Relaxed structures from a DFT study of the reaction S (adatom) + Si (top layer) → S (top layer) + Si (adatom) (incorporation of an adatom) on clean Si(001)-2×1, strained by −1.5% in its plane

They can include metastable forms and reference structures, such as a clean host or a free molecule. Learned potentials proposed many of the starting structures, and made any amorphous part.

A slab (H32SSi112), relaxed in r2SCAN+rVV10 with the first 64 atoms held:
145
Lattice="15.1441 0 0 0 15.1441 0 0 0 25" pbc="T T F"
H 1.893 0.771 6
H 5.679 0.771 6
H 9.465 0.771 6
H 13.251 0.771 6
H 1.893 3.015 6
H 5.679 3.015 6
H 9.465 3.015 6
H 13.251 3.015 6
H 1.893 4.557 6
H 5.679 4.557 6
H 9.465 4.557 6
H 13.251 4.557 6
H 1.893 6.801 6
H 5.679 6.801 6
H 9.465 6.801 6
H 13.251 6.801 6
H 1.893 8.343 6
H 5.679 8.343 6
H 9.465 8.343 6
H 13.251 8.343 6
H 1.893 10.587 6
H 5.679 10.587 6
H 9.465 10.587 6
H 13.251 10.587 6
H 1.893 12.129 6
H 5.679 12.129 6
H 9.465 12.129 6
H 13.251 12.129 6
H 1.893 14.373 6
H 5.679 14.373 6
H 9.465 14.373 6
H 13.251 14.373 6
Si 1.893 1.893 6.98
Si 5.679 1.893 6.98
Si 9.465 1.893 6.98
Si 13.251 1.893 6.98
Si 1.893 5.679 6.98
Si 5.679 5.679 6.98
Si 9.465 5.679 6.98
Si 13.251 5.679 6.98
Si 1.893 9.465 6.98
Si 5.679 9.465 6.98
Si 9.465 9.465 6.98
Si 13.251 9.465 6.98
Si 1.893 13.251 6.98
Si 5.679 13.251 6.98
Si 9.465 13.251 6.98
Si 13.251 13.251 6.98
Si 0 1.893 8.354
Si 3.786 1.893 8.354
Si 7.572 1.893 8.354
Si 11.358 1.893 8.354
Si 0 5.679 8.354
Si 3.786 5.679 8.354
Si 7.572 5.679 8.354
Si 11.358 5.679 8.354
Si 0 9.465 8.354
Si 3.786 9.465 8.354
Si 7.572 9.465 8.354
Si 11.358 9.465 8.354
Si 0 13.251 8.354
Si 3.786 13.251 8.354
Si 7.572 13.251 8.354
Si 11.358 13.251 8.354
Si 3.846 0 9.733
Si 7.546 0 9.729
Si 11.412 0 9.732
Si 15.12 0 9.731
Si 3.801 3.788 9.732
Si 7.534 3.794 9.745
Si 11.351 3.787 9.732
Si 15.104 3.779 9.713
Si 3.853 7.572 9.711
Si 7.548 7.572 9.719
Si 11.432 7.572 9.702
Si 15.121 7.572 9.707
Si 3.802 11.356 9.732
Si 7.535 11.35 9.746
Si 11.352 11.356 9.732
Si 15.104 11.365 9.713
Si 1.914 0 11.01
Si 9.479 0 11.01
Si 1.866 3.801 11.029
Si 1.915 7.572 10.969
Si 9.507 7.572 10.957
Si 1.866 11.343 11.029
Si 13.236 3.739 11.137
Si 9.446 3.836 11.081
Si 9.447 11.307 11.081
Si 13.236 11.406 11.138
Si 5.703 0 11.212
Si 13.271 0 11.204
Si 5.655 3.781 11.189
Si 5.693 7.572 11.185
Si 13.281 7.572 11.17
Si 5.656 11.364 11.189
Si 1.878 5.724 12.349
Si 1.878 9.421 12.348
Si 1.878 1.895 12.359
Si 9.452 1.895 12.365
Si 9.486 5.782 12.412
Si 9.486 9.361 12.411
Si 1.879 13.249 12.359
Si 9.453 13.248 12.363
Si 13.257 5.625 12.513
Si 13.257 9.519 12.513
Si 5.669 1.901 12.631
Si 13.231 1.893 12.621
Si 5.673 5.674 12.595
Si 5.673 9.47 12.594
Si 5.669 13.244 12.631
Si 13.231 13.253 12.622
Si 3.67 1.789 13.907
Si 11.239 1.787 13.908
Si 0.077 2.015 13.898
Si 7.659 2.033 13.915
Si 0.077 5.635 13.858
Si 3.68 5.8 13.88
Si 7.664 5.764 13.874
Si 11.361 5.803 13.877
Si 3.679 9.346 13.88
Si 11.36 9.342 13.876
Si 7.664 9.38 13.873
Si 0.078 9.51 13.858
Si 0.077 13.129 13.897
Si 7.66 13.112 13.913
Si 3.669 13.357 13.907
Si 11.238 13.361 13.908
Si 2.764 3.801 14.625
Si 10.378 3.822 14.629
Si 2.763 11.345 14.625
Si 10.378 11.324 14.627
Si 0.966 0 14.652
Si 8.546 0.001 14.672
S 7.64 7.572 15.119
Si 13.978 7.572 15.082
Si 1.022 7.574 15.164
Si 8.168 3.908 15.298
Si 8.169 11.237 15.296
Si 3.183 0.001 15.394
Si 10.768 0.002 15.411
Si 0.551 3.838 15.352
Si 0.551 11.306 15.353
Si 3.4 7.573 15.468
Si 11.616 7.573 15.478

A slab (H32SSi112), relaxed in r2SCAN+rVV10 with the first 64 atoms held:
145
Lattice="15.1441 0 0 0 15.1441 0 0 0 25" pbc="T T F"
H 1.893 0.771 6
H 5.679 0.771 6
H 9.465 0.771 6
H 13.251 0.771 6
H 1.893 3.015 6
H 5.679 3.015 6
H 9.465 3.015 6
H 13.251 3.015 6
H 1.893 4.557 6
H 5.679 4.557 6
H 9.465 4.557 6
H 13.251 4.557 6
H 1.893 6.801 6
H 5.679 6.801 6
H 9.465 6.801 6
H 13.251 6.801 6
H 1.893 8.343 6
H 5.679 8.343 6
H 9.465 8.343 6
H 13.251 8.343 6
H 1.893 10.587 6
H 5.679 10.587 6
H 9.465 10.587 6
H 13.251 10.587 6
H 1.893 12.129 6
H 5.679 12.129 6
H 9.465 12.129 6
H 13.251 12.129 6
H 1.893 14.373 6
H 5.679 14.373 6
H 9.465 14.373 6
H 13.251 14.373 6
Si 1.893 1.893 6.98
Si 5.679 1.893 6.98
Si 9.465 1.893 6.98
Si 13.251 1.893 6.98
Si 1.893 5.679 6.98
Si 5.679 5.679 6.98
Si 9.465 5.679 6.98
Si 13.251 5.679 6.98
Si 1.893 9.465 6.98
Si 5.679 9.465 6.98
Si 9.465 9.465 6.98
Si 13.251 9.465 6.98
Si 1.893 13.251 6.98
Si 5.679 13.251 6.98
Si 9.465 13.251 6.98
Si 13.251 13.251 6.98
Si 0 1.893 8.354
Si 3.786 1.893 8.354
Si 7.572 1.893 8.354
Si 11.358 1.893 8.354
Si 0 5.679 8.354
Si 3.786 5.679 8.354
Si 7.572 5.679 8.354
Si 11.358 5.679 8.354
Si 0 9.465 8.354
Si 3.786 9.465 8.354
Si 7.572 9.465 8.354
Si 11.358 9.465 8.354
Si 0 13.251 8.354
Si 3.786 13.251 8.354
Si 7.572 13.251 8.354
Si 11.358 13.251 8.354
Si 7.51 0 9.729
Si 11.373 0.001 9.722
Si 3.842 3.79 9.74
Si 7.541 3.792 9.74
Si 11.413 3.784 9.73
Si 15.131 3.79 9.744
Si 3.78 7.574 9.723
Si 7.52 7.562 9.693
Si 11.393 7.569 9.698
Si 15.078 7.572 9.727
Si 3.839 11.357 9.724
Si 7.579 11.368 9.707
Si 11.414 11.361 9.726
Si 15.117 11.359 9.73
Si 3.81 15.138 9.738
Si 15.099 15.137 9.739
Si 9.452 7.57 10.943
Si 9.439 0.004 11.004
Si 1.926 3.805 11.042
Si 9.482 3.78 11.015
Si 1.85 7.551 11.025
Si 1.911 11.337 11.012
Si 9.491 11.365 11.019
Si 1.883 15.122 11.041
Si 5.663 7.537 11.128
Si 5.734 11.395 11.141
Si 5.657 0.011 11.213
Si 13.222 0.007 11.185
Si 5.695 3.812 11.229
Si 13.267 3.792 11.203
Si 13.214 7.556 11.184
Si 13.263 11.348 11.197
Si 9.52 5.707 12.299
Si 9.508 9.434 12.298
Si 1.905 1.886 12.364
Si 9.458 1.889 12.359
Si 1.914 5.693 12.417
Si 1.81 9.455 12.362
Si 1.925 13.201 12.395
Si 9.463 13.261 12.354
Si 5.728 9.456 12.451
Si 5.686 1.909 12.64
Si 13.254 1.89 12.615
Si 13.213 5.68 12.626
Si 13.166 9.444 12.597
Si 5.712 13.245 12.623
Si 13.232 13.258 12.596
Si 5.614 5.732 12.658
Si 3.755 9.472 13.661
Si 7.706 5.773 13.76
Si 7.691 9.382 13.759
Si 0.104 1.787 13.89
Si 7.681 1.806 13.915
Si 3.696 2.038 13.918
Si 11.262 1.994 13.89
Si 11.209 5.734 13.898
Si 0.064 5.791 13.89
Si 15.129 9.278 13.878
Si 11.192 9.407 13.9
Si 3.748 13.145 13.944
Si 11.255 13.157 13.891
Si 0.069 13.359 13.881
Si 7.691 13.354 13.911
Si 3.643 5.74 14.013
Si 0.975 3.805 14.64
Si 0.788 11.295 14.594
Si 2.819 0.019 14.665
Si 10.359 0.006 14.653
Si 8.599 3.812 14.686
Si 8.588 11.34 14.675
S 8.218 7.578 15.008
Si 2.85 7.719 15.113
Si 3.074 11.218 15.166
Si 10.812 3.844 15.283
Si 10.661 7.569 15.325
Si 10.802 11.302 15.28
Si 8.143 0.007 15.414
Si 3.182 3.835 15.385
Si 0.473 7.559 15.414
Si 0.595 15.136 15.367
Si 4.298 9.35 15.991

A slab (H32SSi112), relaxed in r2SCAN+rVV10 with the first 64 atoms held:
145
Lattice="15.1441 0 0 0 15.1441 0 0 0 25" pbc="T T F"
H 1.893 0.771 6
H 5.679 0.771 6
H 9.465 0.771 6
H 13.251 0.771 6
H 1.893 3.015 6
H 5.679 3.015 6
H 9.465 3.015 6
H 13.251 3.015 6
H 1.893 4.557 6
H 5.679 4.557 6
H 9.465 4.557 6
H 13.251 4.557 6
H 1.893 6.801 6
H 5.679 6.801 6
H 9.465 6.801 6
H 13.251 6.801 6
H 1.893 8.343 6
H 5.679 8.343 6
H 9.465 8.343 6
H 13.251 8.343 6
H 1.893 10.587 6
H 5.679 10.587 6
H 9.465 10.587 6
H 13.251 10.587 6
H 1.893 12.129 6
H 5.679 12.129 6
H 9.465 12.129 6
H 13.251 12.129 6
H 1.893 14.373 6
H 5.679 14.373 6
H 9.465 14.373 6
H 13.251 14.373 6
Si 1.893 1.893 6.98
Si 5.679 1.893 6.98
Si 9.465 1.893 6.98
Si 13.251 1.893 6.98
Si 1.893 5.679 6.98
Si 5.679 5.679 6.98
Si 9.465 5.679 6.98
Si 13.251 5.679 6.98
Si 1.893 9.465 6.98
Si 5.679 9.465 6.98
Si 9.465 9.465 6.98
Si 13.251 9.465 6.98
Si 1.893 13.251 6.98
Si 5.679 13.251 6.98
Si 9.465 13.251 6.98
Si 13.251 13.251 6.98
Si 0 1.893 8.354
Si 3.786 1.893 8.354
Si 7.572 1.893 8.354
Si 11.358 1.893 8.354
Si 0 5.679 8.354
Si 3.786 5.679 8.354
Si 7.572 5.679 8.354
Si 11.358 5.679 8.354
Si 0 9.465 8.354
Si 3.786 9.465 8.354
Si 7.572 9.465 8.354
Si 11.358 9.465 8.354
Si 0 13.251 8.354
Si 3.786 13.251 8.354
Si 7.572 13.251 8.354
Si 11.358 13.251 8.354
Si 3.81 0.006 9.738
Si 7.51 0 9.729
Si 15.099 0.007 9.739
Si 3.839 3.788 9.724
Si 7.579 3.776 9.707
Si 11.413 3.783 9.726
Si 15.116 3.785 9.729
Si 3.78 7.57 9.723
Si 7.52 7.582 9.693
Si 11.393 7.575 9.698
Si 15.078 7.573 9.727
Si 3.842 11.354 9.74
Si 7.541 11.353 9.741
Si 11.413 11.36 9.731
Si 15.131 11.354 9.744
Si 11.374 15.143 9.722
Si 9.452 7.574 10.943
Si 1.883 0.023 11.041
Si 1.91 3.808 11.011
Si 9.491 3.779 11.02
Si 1.85 7.594 11.025
Si 1.926 11.34 11.043
Si 9.482 11.364 11.016
Si 9.439 15.139 11.004
Si 5.734 3.749 11.141
Si 5.663 7.606 11.128
Si 13.262 3.795 11.197
Si 13.214 7.587 11.184
Si 5.695 11.332 11.228
Si 13.268 11.352 11.203
Si 5.657 15.133 11.212
Si 13.222 15.137 11.186
Si 9.508 5.71 12.3
Si 9.52 9.436 12.3
Si 1.924 1.945 12.395
Si 9.463 1.882 12.354
Si 1.811 5.69 12.361
Si 1.915 9.452 12.418
Si 1.905 13.259 12.365
Si 9.458 13.255 12.361
Si 5.728 5.687 12.451
Si 5.713 1.899 12.623
Si 13.232 1.886 12.596
Si 13.165 5.699 12.596
Si 13.214 9.463 12.626
Si 5.686 13.235 12.639
Si 13.254 13.253 12.616
Si 5.614 9.411 12.658
Si 3.756 5.675 13.66
Si 7.69 5.761 13.761
Si 7.705 9.368 13.761
Si 0.069 1.782 13.883
Si 7.691 1.788 13.912
Si 3.747 2 13.942
Si 11.255 1.988 13.891
Si 11.192 5.738 13.9
Si 15.129 5.864 13.875
Si 0.064 9.35 13.891
Si 11.211 9.41 13.899
Si 3.697 13.107 13.918
Si 11.263 13.151 13.891
Si 7.679 13.339 13.916
Si 0.104 13.354 13.89
Si 3.644 9.404 14.014
Si 0.789 3.846 14.593
Si 0.976 11.336 14.641
Si 10.353 15.139 14.647
Si 8.589 3.803 14.674
Si 8.595 11.331 14.684
Si 2.821 15.125 14.665
S 8.215 7.564 15.01
Si 2.852 7.425 15.116
Si 3.074 3.927 15.164
Si 10.802 3.843 15.281
Si 10.662 7.575 15.327
Si 10.809 11.3 15.281
Si 0.598 0.005 15.367
Si 0.473 7.581 15.413
Si 3.183 11.31 15.385
Si 8.141 15.137 15.417
Si 4.3 5.794 15.989

A slab (H32SSi112), relaxed in r2SCAN+rVV10 with the first 64 atoms held:
145
Lattice="15.1441 0 0 0 15.1441 0 0 0 25" pbc="T T F"
H 1.893 0.771 6
H 5.679 0.771 6
H 9.465 0.771 6
H 13.251 0.771 6
H 1.893 3.015 6
H 5.679 3.015 6
H 9.465 3.015 6
H 13.251 3.015 6
H 1.893 4.557 6
H 5.679 4.557 6
H 9.465 4.557 6
H 13.251 4.557 6
H 1.893 6.801 6
H 5.679 6.801 6
H 9.465 6.801 6
H 13.251 6.801 6
H 1.893 8.343 6
H 5.679 8.343 6
H 9.465 8.343 6
H 13.251 8.343 6
H 1.893 10.587 6
H 5.679 10.587 6
H 9.465 10.587 6
H 13.251 10.587 6
H 1.893 12.129 6
H 5.679 12.129 6
H 9.465 12.129 6
H 13.251 12.129 6
H 1.893 14.373 6
H 5.679 14.373 6
H 9.465 14.373 6
H 13.251 14.373 6
Si 1.893 1.893 6.98
Si 5.679 1.893 6.98
Si 9.465 1.893 6.98
Si 13.251 1.893 6.98
Si 1.893 5.679 6.98
Si 5.679 5.679 6.98
Si 9.465 5.679 6.98
Si 13.251 5.679 6.98
Si 1.893 9.465 6.98
Si 5.679 9.465 6.98
Si 9.465 9.465 6.98
Si 13.251 9.465 6.98
Si 1.893 13.251 6.98
Si 5.679 13.251 6.98
Si 9.465 13.251 6.98
Si 13.251 13.251 6.98
Si 0 1.893 8.354
Si 3.786 1.893 8.354
Si 7.572 1.893 8.354
Si 11.358 1.893 8.354
Si 0 5.679 8.354
Si 3.786 5.679 8.354
Si 7.572 5.679 8.354
Si 11.358 5.679 8.354
Si 0 9.465 8.354
Si 3.786 9.465 8.354
Si 7.572 9.465 8.354
Si 11.358 9.465 8.354
Si 0 13.251 8.354
Si 3.786 13.251 8.354
Si 7.572 13.251 8.354
Si 11.358 13.251 8.354
Si 11.412 0.001 9.728
Si 3.809 3.794 9.738
Si 7.516 3.788 9.732
Si 11.378 3.783 9.722
Si 15.096 3.794 9.742
Si 3.829 7.572 9.713
Si 7.566 7.562 9.693
Si 11.434 7.57 9.701
Si 15.127 7.569 9.723
Si 3.798 11.354 9.733
Si 7.528 11.366 9.714
Si 11.368 11.364 9.719
Si 15.076 11.359 9.729
Si 3.842 15.142 9.739
Si 7.54 15.139 9.741
Si 15.135 15.142 9.74
Si 1.882 3.813 11.042
Si 9.448 3.777 11.011
Si 1.912 7.594 11.014
Si 9.503 7.571 10.952
Si 1.855 11.382 11.019
Si 9.442 11.365 11.012
Si 1.926 15.129 11.042
Si 9.483 15.139 11.013
Si 5.713 7.536 11.121
Si 13.271 0.003 11.193
Si 5.659 3.779 11.21
Si 13.219 3.782 11.194
Si 13.274 7.571 11.177
Si 5.677 11.382 11.163
Si 13.203 11.372 11.185
Si 5.69 15.116 11.227
Si 9.487 5.702 12.301
Si 9.461 9.44 12.301
Si 1.9 1.903 12.363
Si 9.46 1.889 12.363
Si 1.921 5.733 12.401
Si 1.81 9.482 12.356
Si 1.913 13.239 12.413
Si 9.45 13.25 12.371
Si 5.742 9.433 12.47
Si 5.675 1.883 12.629
Si 13.244 1.893 12.622
Si 5.697 5.701 12.61
Si 13.218 5.684 12.598
Si 13.179 9.464 12.575
Si 13.233 13.261 12.615
Si 5.635 13.215 12.671
Si 3.754 9.451 13.655
Si 7.736 5.653 13.801
Si 7.698 9.483 13.794
Si 3.691 1.754 13.915
Si 11.255 1.778 13.909
Si 0.099 1.996 13.89
Si 7.663 2.019 13.903
Si 0.059 5.57 13.885
Si 11.226 5.817 13.88
Si 11.203 9.337 13.868
Si 15.132 9.646 13.869
Si 0.071 13.139 13.893
Si 7.645 13.099 13.91
Si 11.249 13.365 13.911
Si 3.745 5.795 13.952
Si 3.647 13.194 14
Si 10.364 3.797 14.602
Si 0.793 7.63 14.59
Si 10.34 11.352 14.602
Si 0.977 15.127 14.643
Si 2.819 3.773 14.665
Si 8.536 15.128 14.667
S 8.118 7.57 14.963
Si 2.858 11.215 15.101
Si 3.071 7.72 15.173
Si 8.155 3.873 15.329
Si 8.126 11.249 15.334
Si 10.757 -0.001 15.398
Si 0.592 3.792 15.365
Si 10.528 7.58 15.393
Si 0.48 11.363 15.409
Si 3.184 15.095 15.377
Si 4.307 9.591 15.986

A slab (H32SSi112), relaxed in r2SCAN+rVV10 with the first 64 atoms held:
145
Lattice="15.1441 0 0 0 15.1441 0 0 0 25" pbc="T T F"
H 1.893 0.771 6
H 5.679 0.771 6
H 9.465 0.771 6
H 13.251 0.771 6
H 1.893 3.015 6
H 5.679 3.015 6
H 9.465 3.015 6
H 13.251 3.015 6
H 1.893 4.557 6
H 5.679 4.557 6
H 9.465 4.557 6
H 13.251 4.557 6
H 1.893 6.801 6
H 5.679 6.801 6
H 9.465 6.801 6
H 13.251 6.801 6
H 1.893 8.343 6
H 5.679 8.343 6
H 9.465 8.343 6
H 13.251 8.343 6
H 1.893 10.587 6
H 5.679 10.587 6
H 9.465 10.587 6
H 13.251 10.587 6
H 1.893 12.129 6
H 5.679 12.129 6
H 9.465 12.129 6
H 13.251 12.129 6
H 1.893 14.373 6
H 5.679 14.373 6
H 9.465 14.373 6
H 13.251 14.373 6
Si 1.893 1.893 6.98
Si 5.679 1.893 6.98
Si 9.465 1.893 6.98
Si 13.251 1.893 6.98
Si 1.893 5.679 6.98
Si 5.679 5.679 6.98
Si 9.465 5.679 6.98
Si 13.251 5.679 6.98
Si 1.893 9.465 6.98
Si 5.679 9.465 6.98
Si 9.465 9.465 6.98
Si 13.251 9.465 6.98
Si 1.893 13.251 6.98
Si 5.679 13.251 6.98
Si 9.465 13.251 6.98
Si 13.251 13.251 6.98
Si 0 1.893 8.354
Si 3.786 1.893 8.354
Si 7.572 1.893 8.354
Si 11.358 1.893 8.354
Si 0 5.679 8.354
Si 3.786 5.679 8.354
Si 7.572 5.679 8.354
Si 11.358 5.679 8.354
Si 0 9.465 8.354
Si 3.786 9.465 8.354
Si 7.572 9.465 8.354
Si 11.358 9.465 8.354
Si 0 13.251 8.354
Si 3.786 13.251 8.354
Si 7.572 13.251 8.354
Si 11.358 13.251 8.354
Si 0.001 0.011 9.704
Si 3.847 0.001 9.722
Si 7.555 0.003 9.727
Si 11.405 -0.001 9.726
Si 3.811 3.79 9.727
Si 7.533 3.781 9.746
Si 11.375 3.779 9.737
Si 15.078 3.786 9.73
Si 3.834 7.57 9.715
Si 7.557 7.574 9.727
Si 11.429 7.575 9.718
Si 15.112 7.577 9.738
Si 15.09 11.348 9.711
Si 3.798 11.353 9.723
Si 7.513 11.355 9.731
Si 11.368 11.362 9.726
Si 1.921 0 11.002
Si 1.869 3.791 10.998
Si 1.913 7.576 11.004
Si 9.507 7.59 10.991
Si 9.436 11.341 11.024
Si 1.861 11.354 11.003
Si 9.481 15.121 11.025
Si 13.297 0.036 11.138
Si 9.458 3.761 11.06
Si 5.661 3.796 11.2
Si 13.217 3.798 11.208
Si 5.688 7.567 11.169
Si 13.261 7.6 11.218
Si 5.644 11.338 11.185
Si 13.235 11.325 11.159
Si 5.703 15.141 11.188
Si 1.895 1.897 12.339
Si 1.891 5.681 12.347
Si 9.497 5.704 12.332
Si 1.866 13.25 12.345
Si 9.495 1.839 12.417
Si 1.879 9.466 12.358
Si 9.505 9.458 12.363
Si 9.382 13.232 12.375
Si 13.316 13.265 12.471
Si 5.658 1.896 12.604
Si 13.266 1.889 12.615
Si 5.675 5.701 12.619
Si 13.234 5.7 12.623
Si 5.666 9.434 12.602
Si 5.63 13.236 12.585
Si 13.185 9.488 12.666
Si 11.329 13.269 13.663
Si 7.727 5.679 13.812
Si 7.702 9.492 13.798
Si 3.678 1.776 13.892
Si 0.107 2.013 13.884
Si 7.632 2.007 13.901
Si 0.09 5.576 13.884
Si 3.684 5.797 13.898
Si 11.243 5.847 13.91
Si 3.683 9.347 13.897
Si 0.068 9.59 13.891
Si 7.566 13.02 13.901
Si 0.059 13.143 13.885
Si 3.66 13.354 13.877
Si 11.317 1.774 13.967
Si 11.188 9.486 13.997
Si 2.795 3.788 14.629
Si 10.402 3.813 14.638
Si 0.967 7.587 14.631
Si 2.776 11.349 14.624
Si 0.972 15.139 14.619
Si 8.356 15.069 14.636
S 8.132 7.58 14.983
Si 10.397 11.474 15.078
Si 10.642 14.989 15.189
Si 8.178 3.863 15.295
Si 0.578 3.794 15.386
Si 3.181 7.574 15.394
Si 10.545 7.618 15.422
Si 8.026 11.232 15.385
Si 0.555 11.368 15.386
Si 3.188 15.132 15.384
Si 11.848 13.081 15.986

A slab (H32SSi112), relaxed in r2SCAN+rVV10 with the first 64 atoms held:
145
Lattice="15.1441 0 0 0 15.1441 0 0 0 25" pbc="T T F"
H 1.893 0.771 6
H 5.679 0.771 6
H 9.465 0.771 6
H 13.251 0.771 6
H 1.893 3.015 6
H 5.679 3.015 6
H 9.465 3.015 6
H 13.251 3.015 6
H 1.893 4.557 6
H 5.679 4.557 6
H 9.465 4.557 6
H 13.251 4.557 6
H 1.893 6.801 6
H 5.679 6.801 6
H 9.465 6.801 6
H 13.251 6.801 6
H 1.893 8.343 6
H 5.679 8.343 6
H 9.465 8.343 6
H 13.251 8.343 6
H 1.893 10.587 6
H 5.679 10.587 6
H 9.465 10.587 6
H 13.251 10.587 6
H 1.893 12.129 6
H 5.679 12.129 6
H 9.465 12.129 6
H 13.251 12.129 6
H 1.893 14.373 6
H 5.679 14.373 6
H 9.465 14.373 6
H 13.251 14.373 6
Si 1.893 1.893 6.98
Si 5.679 1.893 6.98
Si 9.465 1.893 6.98
Si 13.251 1.893 6.98
Si 1.893 5.679 6.98
Si 5.679 5.679 6.98
Si 9.465 5.679 6.98
Si 13.251 5.679 6.98
Si 1.893 9.465 6.98
Si 5.679 9.465 6.98
Si 9.465 9.465 6.98
Si 13.251 9.465 6.98
Si 1.893 13.251 6.98
Si 5.679 13.251 6.98
Si 9.465 13.251 6.98
Si 13.251 13.251 6.98
Si 0 1.893 8.354
Si 3.786 1.893 8.354
Si 7.572 1.893 8.354
Si 11.358 1.893 8.354
Si 0 5.679 8.354
Si 3.786 5.679 8.354
Si 7.572 5.679 8.354
Si 11.358 5.679 8.354
Si 0 9.465 8.354
Si 3.786 9.465 8.354
Si 7.572 9.465 8.354
Si 11.358 9.465 8.354
Si 0 13.251 8.354
Si 3.786 13.251 8.354
Si 7.572 13.251 8.354
Si 11.358 13.251 8.354
Si 3.807 0.001 9.73
Si 3.842 3.789 9.728
Si 7.554 3.791 9.731
Si 11.414 3.788 9.734
Si 15.106 3.79 9.74
Si 3.8 7.572 9.718
Si 7.517 7.572 9.718
Si 11.394 7.571 9.703
Si 15.108 7.559 9.704
Si -0.001 11.368 9.713
Si 3.847 11.357 9.723
Si 7.55 11.361 9.726
Si 11.412 11.358 9.721
Si 7.527 15.138 9.746
Si 11.363 15.142 9.74
Si 15.068 15.141 9.735
Si 1.861 0.001 10.999
Si 1.91 3.787 11.002
Si 9.487 3.784 11.023
Si 1.872 7.574 11.006
Si 9.461 7.59 10.97
Si 1.923 11.361 11.007
Si 9.484 11.383 11.006
Si 13.254 7.534 11.14
Si 9.447 15.118 11.062
Si 5.706 3.787 11.198
Si 13.253 3.794 11.231
Si 5.649 7.583 11.172
Si 5.699 11.366 11.193
Si 13.291 11.387 11.151
Si 5.655 15.139 11.203
Si 13.202 15.129 11.216
Si 1.883 1.893 12.347
Si 1.884 5.679 12.348
Si 9.521 5.715 12.317
Si 9.428 9.472 12.304
Si 9.46 1.897 12.372
Si 1.885 9.467 12.355
Si 9.437 13.217 12.426
Si 1.883 13.257 12.35
Si 13.33 9.453 12.462
Si 5.671 1.897 12.62
Si 13.232 1.884 12.636
Si 5.641 5.705 12.599
Si 5.656 9.456 12.601
Si 5.684 13.248 12.627
Si 13.218 13.224 12.647
Si 13.218 5.707 12.655
Si 11.333 9.435 13.642
Si 7.696 5.769 13.771
Si 7.68 9.587 13.806
Si 0.089 1.775 13.896
Si 7.658 1.802 13.904
Si 3.677 2.004 13.889
Si 11.238 1.967 13.919
Si 3.671 5.571 13.903
Si 0.088 5.797 13.896
Si 0.072 9.349 13.885
Si 3.681 9.581 13.898
Si 3.683 13.132 13.888
Si 7.653 13.165 13.926
Si 0.083 13.362 13.887
Si 11.199 5.67 13.96
Si 11.244 13.078 13.994
Si 0.975 3.785 14.633
Si 2.778 7.581 14.632
Si 0.965 11.353 14.625
Si 2.793 15.136 14.63
Si 8.583 3.798 14.693
Si 10.32 15.101 14.682
S 8.165 7.605 14.985
Si 10.52 7.69 15.038
Si 10.33 11.156 15.092
Si 8.104 15.08 15.298
Si 3.192 3.781 15.393
Si 10.788 3.8 15.371
Si 0.56 7.579 15.394
Si 7.978 11.3 15.378
Si 3.183 11.359 15.393
Si 0.577 15.138 15.392
Si 11.662 9.472 16.021
